Relaxed structures from a DFT study of the reaction CoCp(CO)2 → Co(C5H5)(CO)* + CO* (dissociative adsorption) on bare W(110)

They can include metastable forms and reference structures, such as a clean host or a free molecule. Learned potentials proposed many of the starting structures, and made any amorphous part.

A slab (C7CoH5O2W64), relaxed in r2SCAN+rVV10 with the first 32 atoms held:
79
Lattice="10.9511 0 0 -3.6504 10.3248 0 0 0 25" pbc="T T F"
W 0.913 1.291 6
W 3.65 1.291 6
W 6.388 1.291 6
W 9.126 1.291 6
W 0 3.872 6
W 2.738 3.872 6
W 5.475 3.872 6
W 8.213 3.872 6
W -0.913 6.453 6
W 1.825 6.453 6
W 4.563 6.453 6
W 7.301 6.453 6
W -1.825 9.034 6
W 0.913 9.034 6
W 3.65 9.034 6
W 6.388 9.034 6
W 0 0 8.235
W 2.738 0 8.235
W 5.476 0 8.235
W 8.213 0 8.235
W -0.913 2.581 8.235
W 1.825 2.581 8.235
W 4.563 2.581 8.235
W 7.301 2.581 8.235
W -1.825 5.162 8.235
W 0.913 5.162 8.235
W 3.65 5.162 8.235
W 6.388 5.162 8.235
W -2.738 7.744 8.235
W 0 7.744 8.235
W 2.738 7.744 8.235
W 5.475 7.744 8.235
W 0.897 1.283 10.456
W 3.634 1.267 10.452
W 6.379 1.295 10.485
W 9.11 1.312 10.496
W 0.02 3.859 10.494
W 2.745 3.865 10.485
W 5.49 3.893 10.481
W 8.223 3.897 10.456
W 1.851 6.445 10.496
W -0.901 6.451 10.477
W 4.583 6.47 10.456
W 7.31 6.467 10.47
W -1.829 9.029 10.476
W 0.911 9.017 10.456
W 3.631 9.049 10.494
W 6.382 9.045 10.477
W 10.938 0.006 12.629
W 4.543 2.553 12.581
W 10.029 2.59 12.647
W -1.809 5.16 12.623
W 0.891 5.2 12.648
W 0.01 7.734 12.629
W 2.749 7.738 12.647
W 8.206 7.734 12.629
W 5.468 7.759 12.623
W -0.923 10.309 12.593
W 4.605 10.317 12.648
W 7.297 2.605 12.748
W 3.674 5.167 12.748
W 6.416 5.203 12.683
W 5.448 0.005 12.771
W 1.839 2.557 12.77
C 6.01 1.755 14.11
C 3.301 3.67 14.108
O 5.699 0.639 14.74
O 2.35 3.01 14.741
Co 5.323 3.659 14.661
H 6.891 5.979 15.396
C 6.328 5.137 15.772
H 7.86 3.518 15.912
H 4.255 5.947 15.941
C 6.845 3.847 16.078
C 4.942 5.13 16.096
C 5.781 3.056 16.618
C 4.613 3.844 16.629
H 5.851 2.018 16.905
H 3.628 3.518 16.923

A slab (C7CoH5O2W64), relaxed in r2SCAN+rVV10 with the first 32 atoms held:
79
Lattice="10.9511 0 0 -3.6504 10.3248 0 0 0 25" pbc="T T F"
W 0.913 1.291 6
W 3.65 1.291 6
W 6.388 1.291 6
W 9.126 1.291 6
W 0 3.872 6
W 2.738 3.872 6
W 5.475 3.872 6
W 8.213 3.872 6
W -0.913 6.453 6
W 1.825 6.453 6
W 4.563 6.453 6
W 7.301 6.453 6
W -1.825 9.034 6
W 0.913 9.034 6
W 3.65 9.034 6
W 6.388 9.034 6
W 0 0 8.235
W 2.738 0 8.235
W 5.476 0 8.235
W 8.213 0 8.235
W -0.913 2.581 8.235
W 1.825 2.581 8.235
W 4.563 2.581 8.235
W 7.301 2.581 8.235
W -1.825 5.162 8.235
W 0.913 5.162 8.235
W 3.65 5.162 8.235
W 6.388 5.162 8.235
W -2.738 7.744 8.235
W 0 7.744 8.235
W 2.738 7.744 8.235
W 5.475 7.744 8.235
W 0.903 1.266 10.456
W 3.635 1.27 10.481
W 6.381 1.298 10.485
W 9.106 1.304 10.494
W 0.016 3.85 10.496
W 2.747 3.868 10.485
W 5.492 3.895 10.452
W 8.229 3.879 10.456
W -0.907 6.442 10.478
W 1.844 6.439 10.494
W 4.565 6.47 10.456
W 7.305 6.459 10.476
W -1.835 9.021 10.469
W 0.892 9.017 10.456
W 3.625 9.043 10.496
W 6.376 9.036 10.477
W 10.934 0.003 12.622
W -0.903 2.572 12.647
W 4.584 2.609 12.58
W -1.812 5.156 12.629
W 0.871 5.171 12.648
W 6.399 5.178 12.594
W 0.007 7.731 12.624
W 2.727 7.75 12.647
W -2.731 7.753 12.63
W 5.465 7.754 12.629
W 4.584 10.287 12.648
W 1.829 2.558 12.746
W -0.941 10.286 12.683
W 1.802 10.32 12.749
W 7.287 2.606 12.771
W 3.678 5.157 12.77
C 5.825 1.49 14.111
C 3.115 3.407 14.107
Co 3.802 1.505 14.66
O 6.769 2.164 14.74
O 3.424 4.519 14.744
H -1.703 9.738 15.414
C 2.645 0.152 15.783
H 0.932 9.367 15.844
H 1.375 1.971 16.028
C 0.378 10.272 16.041
C 2.337 1.494 16.143
C 4.562 1.158 16.587
C 3.524 2.109 16.651
H 5.596 1.33 16.844
H 3.618 3.137 16.961

A slab (C7CoH5O2W64), relaxed in r2SCAN+rVV10 with the first 32 atoms held:
79
Lattice="10.9511 0 0 -3.6504 10.3248 0 0 0 25" pbc="T T F"
W 0.913 1.291 6
W 3.65 1.291 6
W 6.388 1.291 6
W 9.126 1.291 6
W 0 3.872 6
W 2.738 3.872 6
W 5.475 3.872 6
W 8.213 3.872 6
W -0.913 6.453 6
W 1.825 6.453 6
W 4.563 6.453 6
W 7.301 6.453 6
W -1.825 9.034 6
W 0.913 9.034 6
W 3.65 9.034 6
W 6.388 9.034 6
W 0 0 8.235
W 2.738 0 8.235
W 5.476 0 8.235
W 8.213 0 8.235
W -0.913 2.581 8.235
W 1.825 2.581 8.235
W 4.563 2.581 8.235
W 7.301 2.581 8.235
W -1.825 5.162 8.235
W 0.913 5.162 8.235
W 3.65 5.162 8.235
W 6.388 5.162 8.235
W -2.738 7.744 8.235
W 0 7.744 8.235
W 2.738 7.744 8.235
W 5.475 7.744 8.235
W 3.625 1.255 10.436
W 5.501 3.909 10.435
W 0.901 1.278 10.479
W 6.39 1.29 10.494
W 9.104 1.302 10.49
W 0.016 3.859 10.486
W 2.744 3.866 10.499
W 8.214 3.881 10.496
W -0.896 6.441 10.479
W 1.843 6.443 10.487
W 4.571 6.468 10.479
W 7.314 6.477 10.459
W -1.843 9.013 10.458
W 0.904 9.03 10.496
W 6.37 9.047 10.479
W 3.632 9.051 10.489
W 4.596 2.558 12.529
W 10.943 0.006 12.628
W -0.914 2.597 12.647
W -1.781 5.172 12.631
W -2.737 7.743 12.609
W 0.005 7.697 12.629
W 2.722 7.741 12.647
W 5.467 7.752 12.626
W 8.141 0.05 12.654
W 1.804 2.555 12.743
W 0.935 5.148 12.66
W 3.669 5.191 12.744
W 6.399 5.217 12.666
W -0.961 10.297 12.663
W 7.329 2.614 12.755
W 1.805 10.283 12.755
C 3.441 1.56 13.963
C 5.121 3.997 13.97
O 3.894 0.341 14.406
O 6.425 3.967 14.406
Co 3.543 3.284 14.791
H 0.893 3.414 15.861
H 2.384 5.667 15.871
C 1.939 3.487 16.115
C 2.726 4.674 16.121
H 2.495 1.365 16.548
C 2.786 2.404 16.501
C 4.051 4.316 16.513
H 4.891 4.991 16.572
C 4.089 2.914 16.757
H 4.956 2.338 17.038

A slab (C7CoH5O2W64), relaxed in r2SCAN+rVV10 with the first 32 atoms held:
79
Lattice="10.9511 0 0 -3.6504 10.3248 0 0 0 25" pbc="T T F"
W 0.913 1.291 6
W 3.65 1.291 6
W 6.388 1.291 6
W 9.126 1.291 6
W 0 3.872 6
W 2.738 3.872 6
W 5.476 3.872 6
W 8.213 3.872 6
W -0.913 6.453 6
W 1.825 6.453 6
W 4.563 6.453 6
W 7.301 6.453 6
W -1.825 9.034 6
W 0.913 9.034 6
W 3.65 9.034 6
W 6.388 9.034 6
W 0 0 8.235
W 2.738 0 8.235
W 5.476 0 8.235
W 8.213 0 8.235
W -0.913 2.581 8.235
W 1.825 2.581 8.235
W 4.563 2.581 8.235
W 7.301 2.581 8.235
W -1.825 5.162 8.235
W 0.913 5.162 8.235
W 3.65 5.162 8.235
W 6.388 5.162 8.235
W -2.738 7.744 8.235
W 0 7.744 8.235
W 2.738 7.744 8.235
W 5.476 7.744 8.235
W 5.509 3.909 10.439
W 0.924 1.282 10.499
W 3.641 1.278 10.47
W 6.376 1.291 10.491
W 9.121 1.293 10.479
W 0.019 3.855 10.478
W 2.744 3.864 10.49
W 8.218 3.889 10.478
W -0.905 6.44 10.478
W 1.825 6.449 10.473
W 4.574 6.46 10.483
W 7.306 6.47 10.468
W -1.838 9.011 10.459
W 0.896 9.025 10.474
W 3.634 9.045 10.483
W 6.372 9.039 10.479
W -0.886 2.553 12.641
W 4.594 2.713 12.625
W 0.937 5.119 12.643
W -1.805 5.151 12.614
W 3.6 5.21 12.631
W -0.01 7.74 12.629
W 5.453 7.744 12.646
W 8.202 7.739 12.613
W 2.714 7.771 12.639
W 7.249 10.305 12.628
W 7.361 2.534 12.676
W -0.921 10.262 12.673
W 1.795 10.303 12.727
W 4.556 10.303 12.669
W 1.815 2.557 12.763
W 6.393 5.182 12.753
C 3.994 1.244 13.933
C 6.082 3.455 14.139
O 2.684 1.221 14.38
Co 5.688 1.707 14.801
O 6.172 4.595 14.767
H 8.135 0.514 15.705
H 2.238 9.34 15.766
C 7.154 0.842 16.018
C 5.972 0.053 16.051
C 4.908 0.885 16.527
C 6.818 2.152 16.471
H 7.49 2.996 16.514
H 3.875 0.588 16.622
C 5.433 2.175 16.802
H 4.877 3.033 17.145

A slab (C7CoH5O2W64), relaxed in r2SCAN+rVV10 with the first 32 atoms held:
79
Lattice="10.9511 0 0 -3.6504 10.3248 0 0 0 25" pbc="T T F"
W 0.913 1.291 6
W 3.65 1.291 6
W 6.388 1.291 6
W 9.126 1.291 6
W 0 3.872 6
W 2.738 3.872 6
W 5.475 3.872 6
W 8.213 3.872 6
W -0.913 6.453 6
W 1.825 6.453 6
W 4.563 6.453 6
W 7.301 6.453 6
W -1.825 9.034 6
W 0.913 9.034 6
W 3.65 9.034 6
W 6.388 9.034 6
W 0 0 8.235
W 2.738 0 8.235
W 5.476 0 8.235
W 8.213 0 8.235
W -0.913 2.581 8.235
W 1.825 2.581 8.235
W 4.563 2.581 8.235
W 7.301 2.581 8.235
W -1.825 5.162 8.235
W 0.913 5.162 8.235
W 3.65 5.162 8.235
W 6.388 5.162 8.235
W -2.738 7.744 8.235
W 0 7.744 8.235
W 2.738 7.744 8.235
W 5.475 7.744 8.235
W 0.899 1.284 10.465
W 3.635 1.274 10.464
W 6.404 1.304 10.457
W 9.119 1.3 10.483
W 0.017 3.859 10.493
W 2.741 3.86 10.484
W 5.477 3.885 10.488
W 8.209 3.882 10.489
W 1.842 6.447 10.48
W -0.907 6.451 10.475
W 4.578 6.466 10.463
W 7.31 6.463 10.471
W -1.835 9.034 10.479
W 0.909 9.018 10.458
W 3.64 9.045 10.485
W 6.382 9.043 10.481
W 2.692 0 12.616
W 10.928 0.019 12.637
W 4.607 2.513 12.607
W 10.026 2.598 12.636
W -1.817 5.173 12.632
W 0.889 5.207 12.64
W 0.009 7.722 12.623
W 8.202 7.745 12.627
W 5.474 7.752 12.621
W 8.197 0.006 12.652
W 7.294 2.584 12.696
W 3.65 5.185 12.7
W 6.398 5.188 12.697
W 2.75 7.726 12.654
W 1.807 10.281 12.713
W 1.848 2.589 12.789
C 3.345 3.658 14.102
C 0.785 10.292 14.441
Co 5.209 3.88 14.553
O 2.366 3.023 14.736
H 7.717 2.768 15.398
H 7.443 5.462 15.461
O 0.199 10.307 15.461
C 6.826 3.309 15.699
C 6.687 4.741 15.738
C 5.635 2.738 16.235
H 5.419 1.686 16.327
C 5.412 5.036 16.288
H 4.991 6.022 16.413
C 4.766 3.803 16.587
H 3.76 3.691 16.96

A slab (C7CoH5O2W64), relaxed in r2SCAN+rVV10 with the first 32 atoms held:
79
Lattice="10.9511 0 0 -3.6504 10.3248 0 0 0 25" pbc="T T F"
W 0.913 1.291 6
W 3.65 1.291 6
W 6.388 1.291 6
W 9.126 1.291 6
W 0 3.872 6
W 2.738 3.872 6
W 5.475 3.872 6
W 8.213 3.872 6
W -0.913 6.453 6
W 1.825 6.453 6
W 4.563 6.453 6
W 7.301 6.453 6
W -1.825 9.034 6
W 0.913 9.034 6
W 3.65 9.034 6
W 6.388 9.034 6
W 0 0 8.235
W 2.738 0 8.235
W 5.476 0 8.235
W 8.213 0 8.235
W -0.913 2.581 8.235
W 1.825 2.581 8.235
W 4.563 2.581 8.235
W 7.301 2.581 8.235
W -1.825 5.162 8.235
W 0.913 5.162 8.235
W 3.65 5.162 8.235
W 6.388 5.162 8.235
W -2.738 7.744 8.235
W 0 7.744 8.235
W 2.738 7.744 8.235
W 5.475 7.744 8.235
W 0.917 1.281 10.488
W 3.65 1.277 10.487
W 6.386 1.303 10.484
W 9.109 1.304 10.494
W 0.005 3.864 10.483
W 2.723 3.858 10.457
W 5.49 3.886 10.465
W 8.226 3.879 10.464
W -0.908 6.446 10.482
W 1.836 6.443 10.485
W 4.567 6.471 10.454
W 7.309 6.453 10.481
W -1.833 9.026 10.472
W 0.897 9.021 10.462
W 3.636 9.039 10.48
W 6.384 9.036 10.477
W -0.899 2.568 12.637
W 4.514 2.642 12.617
W -1.811 5.147 12.638
W 6.425 5.163 12.61
W -2.727 7.746 12.632
W 0.001 7.736 12.62
W 5.468 7.761 12.624
W 4.589 10.282 12.64
W 7.297 10.317 12.635
W 1.829 2.578 12.679
W 0.927 5.155 12.652
W 3.665 5.196 12.717
W 2.726 7.757 12.652
W -0.92 10.307 12.7
W 1.827 10.296 12.692
W 7.275 2.575 12.789
C 5.786 1.5 14.096
C 4.492 5.046 14.545
Co 3.939 1.246 14.577
O 6.774 2.108 14.739
H 1.203 0.914 15.493
O 4.925 4.971 15.625
C 2.235 1.02 15.787
H -0.709 9.229 15.925
H 2.476 3.246 15.967
C -0.503 10.282 16.042
C 2.902 2.259 16.067
C 4.372 0.535 16.473
C 4.214 1.954 16.503
H 4.984 2.671 16.738
H 1.628 10.323 16.707

A slab (C7CoH5O2W64), relaxed in r2SCAN+rVV10 with the first 32 atoms held:
79
Lattice="10.9511 0 0 -3.6504 10.3248 0 0 0 25" pbc="T T F"
W 0.913 1.291 6
W 3.65 1.291 6
W 6.388 1.291 6
W 9.126 1.291 6
W 0 3.872 6
W 2.738 3.872 6
W 5.476 3.872 6
W 8.213 3.872 6
W -0.913 6.453 6
W 1.825 6.453 6
W 4.563 6.453 6
W 7.301 6.453 6
W -1.825 9.034 6
W 0.913 9.034 6
W 3.65 9.034 6
W 6.388 9.034 6
W 0 0 8.235
W 2.738 0 8.235
W 5.476 0 8.235
W 8.213 0 8.235
W -0.913 2.581 8.235
W 1.825 2.581 8.235
W 4.563 2.581 8.235
W 7.301 2.581 8.235
W -1.825 5.162 8.235
W 0.913 5.162 8.235
W 3.65 5.162 8.235
W 6.388 5.162 8.235
W -2.738 7.744 8.235
W 0 7.744 8.235
W 2.738 7.744 8.235
W 5.476 7.744 8.235
W 4.579 6.474 10.444
W 0.918 1.264 10.479
W 3.64 1.29 10.501
W 6.386 1.305 10.487
W 9.115 1.297 10.488
W 0.015 3.867 10.481
W 2.753 3.861 10.48
W 5.485 3.894 10.476
W 8.221 3.881 10.461
W -0.911 6.446 10.476
W 1.839 6.444 10.48
W 7.307 6.457 10.483
W -1.838 9.027 10.467
W 0.884 9.026 10.451
W 3.65 9.04 10.475
W 6.379 9.045 10.486
W 10.932 0.005 12.626
W -0.916 2.594 12.621
W -1.818 5.162 12.631
W 6.401 5.167 12.624
W -0.004 7.744 12.606
W 2.735 7.728 12.627
W 5.443 7.739 12.623
W -2.742 7.76 12.631
W 1.866 10.232 12.606
W 8.204 0.004 12.712
W 1.77 2.597 12.705
W 4.591 2.583 12.726
W 7.308 2.605 12.694
W 3.642 5.119 12.723
W 0.889 5.203 12.65
W 2.762 0.023 12.807
C 4.306 1.048 14.113
C 2.765 3.988 14.111
Co 6.169 1.244 14.555
O 3.307 0.468 14.751
O 2.103 3.198 14.828
H 8.644 0.058 15.373
H 8.43 2.755 15.503
C 7.764 0.613 15.682
C 7.659 2.045 15.765
C 6.556 0.055 16.199
C 6.389 2.355 16.32
H 2.666 9.329 16.252
H 5.991 3.347 16.473
C 5.712 1.132 16.582
H 4.701 1.037 16.947
